Relaxed structures: Fm-3m Cu(111) on P-3m1 Ni2In3(0001)

3 cells of Cu(111) on 1 of Ni2In3(0001), with [11-2] along [11-20]; the film is strained by +0.1% and +0.1% in the plane and +0.0% along its normal. The learned potential PET-MAD placed the film on the substrate, for up to three pairs of terminations. DFT then relaxed up to 6 Å on each side of the interface, with the rest of the substrate held and the rest of the film rigid, and the same atoms of each slab alone.

The interface (18 Cu, 9 In and 6 Ni atoms), relaxed in r2SCAN+rVV10:
33
Lattice="4.3771 0 0 -2.1885 3.7907 0 0 0 40.32" pbc="T T F"
In 0.007 2.527 6.993
Ni 2.192 1.262 8.077
In -2.187 3.789 8.789
Ni 0 2.526 9.648
In 2.189 1.263 10.689
In 0 2.527 12.239
Ni 2.188 1.264 13.357
In 0 0 14.101
Ni 0 2.527 14.845
In 2.188 1.264 15.963
In -0.009 2.525 17.506
Ni 2.178 1.257 18.589
In 2.172 3.787 19.363
Ni -0.022 2.523 20.103
In 2.166 1.263 21.136
Cu 0.426 1.287 23.162
Cu 2.659 2.559 23.285
Cu 0.462 3.751 23.271
Cu 4.101 0.015 25.276
Cu 1.894 1.265 25.267
Cu -0.279 2.525 25.301
Cu 3.35 1.251 27.322
Cu 1.171 2.516 27.32
Cu -1.024 3.783 27.324
Cu 0.432 1.246 29.366
Cu 2.621 2.51 29.366
Cu 0.432 3.773 29.366
Cu 1.888 1.24 31.397
Cu -0.301 2.503 31.397
Cu 1.888 3.767 31.397
Cu 3.348 1.24 33.422
Cu 1.159 2.504 33.422
Cu -1.03 3.767 33.422

The slab of P-3m1 Ni2In3(0001) alone (9 In and 6 Ni atoms), relaxed in r2SCAN+rVV10:
15
Lattice="4.3771 0 0 -2.1885 3.7907 0 0 0 28" pbc="T T F"
In 0.007 2.527 6.893
Ni 2.192 1.262 7.977
In -2.187 3.789 8.688
Ni 0 2.526 9.548
In 2.189 1.263 10.589
In 0 2.527 12.139
Ni 2.188 1.264 13.257
In 0 0 14.001
Ni 0 2.527 14.745
In 2.188 1.264 15.863
In 0 2.528 17.439
Ni 2.194 1.262 18.471
In 0.002 0.001 19.324
Ni 0.002 2.528 20.061
In 2.192 1.264 21.115

The strained slab of Fm-3m Cu(111) alone (18 Cu atoms), relaxed in r2SCAN+rVV10:
18
Lattice="4.3771 0 0 -2.1885 3.7907 0 0 0 24" pbc="T T F"
Cu 0.429 1.247 6.93
Cu 2.618 2.511 6.93
Cu 0.429 3.774 6.93
Cu 1.888 1.247 8.954
Cu -0.3 2.51 8.954
Cu 1.888 3.774 8.954
Cu 3.348 1.247 10.983
Cu 1.159 2.51 10.983
Cu -1.029 3.774 10.983
Cu 0.433 1.247 13.014
Cu 2.621 2.511 13.014
Cu 0.433 3.775 13.014
Cu 1.889 1.241 15.045
Cu -0.3 2.504 15.045
Cu 1.888 3.768 15.045
Cu 3.348 1.241 17.07
Cu 1.16 2.505 17.07
Cu -1.029 3.768 17.07
